Relaxed structures from a DFT study of BNB adsorbed on Ru(10-15)

They can include metastable forms and reference structures, such as a clean host or a free molecule. Learned potentials proposed many of the starting structures, and made any amorphous part.

A slab (B2NRu80), relaxed in rev-vdW-DF2 with the first 40 atoms held:
83
Lattice="12.5651 0 0 -1.1695 10.7792 0 0 0 20" pbc="T T F"
Ru 6.883 0.747 6
Ru 6.591 3.442 6
Ru 6.299 6.136 6
Ru 6.006 8.831 6
Ru 0.308 0.034 6.134
Ru 0.016 2.728 6.134
Ru -0.276 5.423 6.134
Ru -0.569 8.118 6.134
Ru 4.544 1.856 6.803
Ru 4.252 4.551 6.803
Ru 3.96 7.246 6.803
Ru 3.667 9.941 6.803
Ru 10.535 1.143 6.937
Ru 10.242 3.838 6.937
Ru 9.95 6.533 6.937
Ru 9.657 9.227 6.937
Ru 2.498 0.271 7.607
Ru 2.205 2.966 7.607
Ru 1.913 5.661 7.607
Ru 1.621 8.355 7.607
Ru 8.196 2.252 7.741
Ru 7.903 4.947 7.741
Ru 7.611 7.642 7.741
Ru 7.318 10.337 7.741
Ru 0.159 1.381 8.411
Ru -0.134 4.075 8.411
Ru -0.426 6.77 8.411
Ru -0.718 9.465 8.411
Ru 6.149 0.667 8.544
Ru 5.857 3.362 8.544
Ru 5.564 6.057 8.544
Ru 5.272 8.752 8.544
Ru 10.385 2.49 9.214
Ru 10.092 5.185 9.214
Ru 9.8 7.88 9.214
Ru 9.508 10.574 9.214
Ru 3.81 1.777 9.348
Ru 3.518 4.471 9.348
Ru 3.225 7.166 9.348
Ru 2.933 9.861 9.348
Ru 8.341 0.908 10.009
Ru 8.049 3.598 10.009
Ru 7.75 6.288 10.004
Ru 7.457 8.996 10.004
Ru 1.769 0.197 10.116
Ru 1.467 2.885 10.114
Ru 1.185 5.575 10.116
Ru 0.89 8.276 10.119
Ru 6.002 2.016 10.804
Ru 5.709 4.711 10.801
Ru 5.418 7.407 10.805
Ru 5.125 10.098 10.8
Ru 11.403 6.684 10.926
Ru 11.111 9.391 10.925
Ru 11.964 1.293 10.953
Ru 11.67 3.997 10.952
Ru 3.929 0.429 11.636
Ru 3.631 3.118 11.639
Ru 3.34 5.816 11.64
Ru 3.042 8.509 11.648
Ru 9.627 2.409 11.733
Ru 9.038 7.798 11.726
Ru 9.312 5.098 11.801
Ru 8.729 10.493 11.8
Ru 1.592 1.555 12.327
Ru 1.301 4.21 12.328
Ru 1.009 6.896 12.332
Ru 0.713 9.649 12.332
Ru 7.537 0.826 12.481
Ru 7.244 3.508 12.481
Ru 6.93 6.184 12.492
Ru 6.635 8.924 12.493
Ru 11.91 2.655 13.093
Ru 11.577 5.353 13.113
Ru 11.394 8.054 13.085
Ru 10.995 10.729 13.113
Ru 5.304 1.939 13.234
Ru 5.001 4.628 13.23
Ru 4.707 7.328 13.23
Ru 4.416 10.027 13.23
B 9.712 6.507 13.464
B 9.42 9.201 13.463
N 9.409 7.837 13.908

A slab (B2NRu80), relaxed in rev-vdW-DF2 with the first 40 atoms held:
83
Lattice="12.5651 0 0 -1.1695 10.7792 0 0 0 20" pbc="T T F"
Ru 6.883 0.747 6
Ru 6.591 3.442 6
Ru 6.299 6.136 6
Ru 6.006 8.831 6
Ru 0.308 0.034 6.134
Ru 0.016 2.728 6.134
Ru -0.276 5.423 6.134
Ru -0.569 8.118 6.134
Ru 4.544 1.856 6.803
Ru 4.252 4.551 6.803
Ru 3.96 7.246 6.803
Ru 3.667 9.941 6.803
Ru 10.535 1.143 6.937
Ru 10.242 3.838 6.937
Ru 9.95 6.533 6.937
Ru 9.657 9.227 6.937
Ru 2.498 0.271 7.607
Ru 2.205 2.966 7.607
Ru 1.913 5.661 7.607
Ru 1.621 8.355 7.607
Ru 8.196 2.252 7.741
Ru 7.903 4.947 7.741
Ru 7.611 7.642 7.741
Ru 7.318 10.337 7.741
Ru 0.159 1.381 8.411
Ru -0.134 4.075 8.411
Ru -0.426 6.77 8.411
Ru -0.718 9.465 8.411
Ru 6.149 0.667 8.544
Ru 5.857 3.362 8.544
Ru 5.564 6.057 8.544
Ru 5.272 8.752 8.544
Ru 10.385 2.49 9.214
Ru 10.092 5.185 9.214
Ru 9.8 7.88 9.214
Ru 9.508 10.574 9.214
Ru 3.81 1.777 9.348
Ru 3.518 4.471 9.348
Ru 3.225 7.166 9.348
Ru 2.933 9.861 9.348
Ru 8.34 0.904 10.008
Ru 8.048 3.593 10.007
Ru 7.745 6.28 10.006
Ru 7.446 8.998 10.004
Ru 1.77 0.195 10.113
Ru 1.469 2.885 10.114
Ru 1.186 5.578 10.121
Ru 0.889 8.273 10.119
Ru 5.999 2.018 10.807
Ru 5.706 4.706 10.803
Ru 5.426 7.413 10.81
Ru 5.128 10.098 10.795
Ru 11.958 1.303 10.949
Ru 11.402 6.693 10.93
Ru 11.117 9.397 10.921
Ru 11.673 4.003 10.951
Ru 3.927 0.434 11.638
Ru 3.632 3.118 11.641
Ru 3.34 5.818 11.646
Ru 3.046 8.508 11.647
Ru 9.626 2.403 11.733
Ru 9.052 7.757 11.683
Ru 9.314 5.084 11.79
Ru 8.761 10.495 11.798
Ru 1.565 1.534 12.331
Ru 1.312 4.212 12.327
Ru 0.986 6.912 12.346
Ru 0.726 9.642 12.329
Ru 7.534 0.833 12.481
Ru 7.248 3.505 12.483
Ru 6.933 6.175 12.492
Ru 6.652 8.915 12.564
Ru 11.906 2.672 13.096
Ru 11.569 5.354 13.117
Ru 11.355 8.085 13.084
Ru 11.008 10.744 13.096
Ru 5.304 1.937 13.237
Ru 5.003 4.625 13.232
Ru 4.711 7.328 13.233
Ru 4.425 10.027 13.232
B 8.766 9.04 13.398
B 9.704 6.488 13.462
N 9.378 7.824 13.867
